Relaxed surfaces of KNiCr4S8 (C2/m)

Miller indices refer to the conventional cell with roughly a = 17.6 Å, b = 3.4 Å, c = 8.5 Å, beta = 104.5°. A slab's termination, or an adsorbate's site, needn't be the most stable one. Unless it was free, the lattice is the bulk crystal's, which may come from another functional.

A (100) slab (16 Cr, 4 K, 4 Ni and 32 S atoms, net moment 3.1 μB), relaxed in r2SCAN:
56
Lattice="6.9616 0 0 0 8.5684 0 0 0 32.5848" pbc="T T F"
K 1.799 5.97 8.206
Ni 6.955 1.912 8.78
S 1.856 2.866 9.019
S 5.097 2.865 9.026
S 3.475 8.444 9.224
S 6.954 8.406 9.208
Cr 1.782 0.886 10.362
Cr 5.173 0.882 10.356
S 3.489 5.217 10.698
S 6.958 5.21 10.683
Cr 1.74 3.746 11.289
Cr 5.223 3.743 11.273
S 3.481 2.031 11.806
S 6.958 2.039 11.821
S 1.741 7.809 12.204
S 5.216 7.809 12.206
Cr 3.481 6.115 12.845
Cr 6.96 6.115 12.835
S 1.738 4.657 13.499
S 5.222 4.655 13.494
Cr 3.479 0.383 13.572
Cr 6.959 0.389 13.572
S 1.739 1.304 14.877
S 5.219 1.302 14.877
S 6.96 7.148 15.061
S 3.479 7.151 15.066
K 3.48 3.796 16.298
K 6.96 3.802 16.286
Ni 1.739 8.084 16.292
Ni 5.219 8.083 16.292
S 3.48 0.45 17.523
S 6.96 0.448 17.519
S 1.738 6.296 17.708
S 5.219 6.294 17.708
Cr 3.478 7.209 19.012
Cr 6.96 7.215 19.012
S 1.741 2.943 19.091
S 5.219 2.941 19.086
Cr 0 1.483 19.74
Cr 3.48 1.483 19.749
S 1.735 8.358 20.379
S 5.222 8.357 20.381
S 0 5.567 20.779
S 3.478 5.559 20.764
Cr 1.742 3.855 21.312
Cr 5.221 3.852 21.296
S 0.008 2.381 21.887
S 3.477 2.388 21.902
Cr 1.692 6.716 22.228
Cr 5.263 6.713 22.223
S 6.955 7.723 23.36
S 3.473 7.76 23.377
S 1.617 4.733 23.559
S 5.337 4.732 23.566
Ni 3.474 5.686 23.805
K 5.279 1.628 24.379

A (100) slab (8 Cr, 2 K, 2 Ni and 16 S atoms, net moment 0.2 μB), relaxed in r2SCAN with the first 13 atoms held:
28
Lattice="3.4808 0 0 0 8.5684 0 0 0 32.4564" pbc="T T F"
Cr 0 7.162 13.189
S 1.74 2.893 13.318
Cr 0 1.436 13.964
S 1.74 8.322 14.564
S 0 5.46 14.918
Cr 1.74 3.777 15.518
S 0 2.32 16.164
Cr 1.74 6.62 16.292
S 0 7.519 17.603
S 1.74 4.786 17.74
K 1.74 1.414 18.997
Ni 0 5.699 18.997
S 1.74 6.611 20.255
S 1.74 2.164 8.708
S 0 7.267 9.193
Cr 0 0.902 9.391
K 0 4.087 10.601
Ni 1.74 7.817 10.579
S 0 0.481 11.675
S 1.74 6.129 12.051
S 0 3.97 20.474
S 0 0.497 21.555
Cr 1.74 4.868 21.84
Cr 1.74 7.637 22.396
S 0 6.087 23.163
S 1.74 3.076 23.38
Cr 0 1.49 23.544
S 1.74 0.208 24.476

A (20-1) slab (16 Cr, 4 K, 4 Ni and 32 S atoms), relaxed in r2SCAN:
56
Lattice="3.4808 0 0 0 21.0428 0 0 0 29.4247" pbc="T T F"
S 0 7.745 8.347
K 1.74 10.301 8.336
Cr 1.74 6.268 8.888
S 1.74 18.413 8.927
S 0 4.55 8.984
S 1.74 15.101 8.978
Cr 0 16.842 9.046
S 1.74 1.808 10.172
S 0 12.288 10.162
Cr 1.74 4.101 10.722
Cr 0 14.6 10.704
S 1.74 6.509 11.137
Ni 1.74 18.556 11.244
S 0 20.108 11.224
Ni 0 7.977 11.286
S 1.74 9.515 11.261
S 0 17.016 11.289
Cr 0 1.507 11.698
Cr 1.74 11.926 11.737
S 0 3.785 12.302
S 1.74 14.241 12.269
S 1.74 0.962 13.45
S 0 11.406 13.433
S 1.74 18.639 13.509
Cr 1.74 9.582 13.631
Cr 0 20.239 13.561
S 0 8.03 13.667
K 1.74 5.481 14.725
K 0 16.022 14.696
Cr 0 11.92 15.791
S 1.74 13.473 15.755
Cr 1.74 1.263 15.859
S 0 2.863 15.911
S 1.74 10.096 15.989
S 0 20.54 15.97
S 1.74 17.717 17.118
S 0 7.262 17.152
Cr 0 9.576 17.686
Cr 1.74 19.995 17.722
S 1.74 4.485 18.132
Ni 1.74 13.525 18.136
S 1.74 1.394 18.197
Ni 0 2.946 18.176
S 0 11.988 18.161
S 0 14.993 18.286
Cr 1.74 6.902 18.717
Cr 0 17.401 18.699
S 0 19.695 19.248
S 1.74 9.214 19.26
Cr 1.74 4.66 20.374
S 0 6.4 20.443
S 1.74 16.952 20.437
S 0 3.088 20.493
Cr 0 15.234 20.534
K 0 11.202 21.086
S 1.74 13.758 21.078

A (40-1) slab (24 Cr, 6 K, 6 Ni and 48 S atoms), relaxed in r2SCAN:
84
Lattice="3.4808 0 0 0 34.064 0 0 0 28.4073" pbc="T T F"
Ni 0 21.03 8.158
S 1.74 22.261 8.184
S 0 5.333 8.398
S 0 25.17 8.492
S 1.74 8.128 8.63
S 1.74 28.213 8.631
S 0 11.064 8.739
Cr 1.74 12.656 9.378
Cr 0 29.733 9.368
S 0 14.219 9.581
Cr 1.74 24.202 9.723
S 1.74 2.793 9.896
Cr 0 7.195 9.887
S 0 19.704 9.868
S 1.74 31.276 9.855
Cr 0 26.987 9.975
Cr 1.74 9.917 10.134
K 0 0.057 10.291
Cr 0 4.238 10.26
K 1.74 16.803 10.298
Cr 1.74 21.211 10.474
S 0 22.903 11.049
S 1.74 5.885 11.144
S 1.74 26.007 11.239
S 0 8.993 11.441
S 1.74 11.95 11.515
S 0 28.963 11.481
Ni 1.74 30.371 12.086
Ni 0 13.286 12.165
S 0 31.773 12.719
S 0 3.657 12.836
S 1.74 14.7 12.774
S 1.74 20.698 12.832
S 1.74 0.592 12.885
S 0 17.613 12.877
Cr 0 22.431 13.422
Cr 1.74 5.313 13.485
S 1.74 23.86 14.016
K 0 26.622 14.135
Cr 1.74 2.54 14.219
S 0 6.747 14.199
Cr 1.74 16.683 14.181
Cr 0 19.568 14.218
S 1.74 29.504 14.202
Cr 0 33.711 14.182
K 1.74 9.629 14.265
S 0 12.391 14.383
Cr 0 30.938 14.915
Cr 1.74 13.82 14.978
S 0 1.595 15.516
S 1.74 18.638 15.522
S 0 15.553 15.567
S 0 21.551 15.625
S 1.74 32.594 15.565
S 1.74 4.477 15.682
Ni 1.74 22.965 16.234
Ni 0 5.88 16.315
S 1.74 7.288 16.919
S 0 24.301 16.884
S 1.74 27.257 16.959
S 0 10.244 17.161
S 0 30.365 17.257
S 1.74 13.348 17.35
Cr 0 15.04 17.925
K 1.74 2.13 18.11
K 0 19.448 18.101
Cr 1.74 32.013 18.14
Cr 0 26.334 18.266
Cr 1.74 9.265 18.425
S 0 4.975 18.546
S 1.74 16.547 18.531
Cr 1.74 29.056 18.513
S 0 33.457 18.505
Cr 0 12.049 18.677
S 1.74 22.032 18.819
Cr 1.74 6.518 19.032
Cr 0 23.594 19.022
S 1.74 25.186 19.661
S 0 8.038 19.77
S 0 28.123 19.77
S 1.74 11.081 19.908
S 1.74 30.917 20.002
S 0 13.991 20.215
Ni 1.74 15.221 20.241

A (20-1) slab (32 Cr, 8 K, 8 Ni and 64 S atoms), relaxed in r2SCAN:
112
Lattice="6.9616 0 0 0 21.0428 0 0 0 29.4247" pbc="T T F"
K 1.738 10.51 8.257
K 0.002 21.031 8.256
S 0.003 7.873 8.831
S 3.478 7.877 8.839
S 1.737 18.395 8.832
S 5.223 18.398 8.838
S 3.484 4.584 9.019
S 6.959 4.579 9.017
Cr 1.741 6.296 9.041
Cr 5.22 6.3 9.034
S 1.743 15.101 9.017
S 5.217 15.105 9.02
Cr 3.481 16.821 9.035
Cr 6.96 16.817 9.041
S 1.741 1.816 10.194
S 5.22 1.813 10.195
S 3.481 12.334 10.195
S 6.96 12.337 10.194
Cr 1.74 4.101 10.764
Cr 5.222 4.098 10.763
Cr 0 14.622 10.764
Cr 3.48 14.619 10.763
Ni 3.482 8.025 11.231
Ni 6.96 8.024 11.23
S 1.74 9.585 11.246
S 5.222 9.584 11.225
Ni 1.741 18.545 11.23
Ni 5.22 18.547 11.231
S 0.001 20.107 11.246
S 3.48 20.105 11.225
S 1.741 6.499 11.278
S 5.221 6.497 11.273
S 3.481 17.018 11.273
S 6.961 17.02 11.279
Cr 0.001 1.475 11.747
Cr 3.48 1.45 11.729
Cr 1.739 11.996 11.748
Cr 5.222 11.972 11.729
S 3.481 3.747 12.331
S 0 3.763 12.337
S 1.74 14.285 12.338
S 5.221 14.268 12.331
S 1.74 0.935 13.458
S 5.221 0.935 13.455
S 3.482 8.085 13.525
S 6.96 8.084 13.527
S 0 11.456 13.459
S 3.481 11.456 13.455
S 1.742 18.606 13.526
S 5.22 18.607 13.525
Cr 1.739 9.675 13.583
Cr 5.223 9.673 13.566
Cr 0.001 20.196 13.582
Cr 3.479 20.194 13.566
K 1.74 5.486 14.711
K 5.221 5.485 14.713
K 0 16.007 14.711
K 3.481 16.007 14.713
Cr 5.219 1.296 15.842
Cr 3.482 11.818 15.842
Cr 1.742 1.298 15.858
S 0.001 2.886 15.9
S 3.479 2.886 15.897
Cr 6.96 11.82 15.859
S 1.739 13.407 15.9
S 5.222 13.408 15.898
S 1.741 10.036 15.97
S 5.221 10.036 15.966
S 0 20.558 15.969
S 3.481 20.558 15.966
S 0 7.224 17.094
S 3.481 7.207 17.087
S 1.74 17.745 17.093
S 5.221 17.729 17.087
Cr 3.482 9.496 17.678
Cr 6.961 9.521 17.696
Cr 1.741 20.042 17.696
Cr 5.22 20.017 17.677
S 5.221 4.472 18.146
S 3.48 14.994 18.146
S 1.741 1.387 18.2
S 5.22 1.386 18.178
Ni 0.001 2.946 18.194
Ni 3.479 2.947 18.195
S 1.74 4.474 18.152
S 3.481 11.907 18.179
S 6.961 11.909 18.2
Ni 1.739 13.467 18.194
Ni 5.222 13.468 18.195
S 0 14.996 18.152
Cr 1.741 6.873 18.662
Cr 5.221 6.87 18.661
Cr 3.481 17.391 18.66
Cr 6.961 17.394 18.662
S 1.74 9.158 19.23
S 5.222 9.155 19.231
S 0.001 19.68 19.229
S 3.48 19.677 19.23
Cr 1.74 4.671 20.39
Cr 5.222 4.675 20.384
S 0.003 6.387 20.405
S 3.478 6.392 20.408
Cr 0.001 15.193 20.39
Cr 3.479 15.197 20.384
S 1.737 16.908 20.405
S 5.224 16.913 20.408
S 3.483 3.097 20.594
S 6.959 3.094 20.586
S 1.742 13.616 20.587
S 5.218 13.619 20.593
K 5.219 0.461 21.168
K 3.483 10.982 21.168
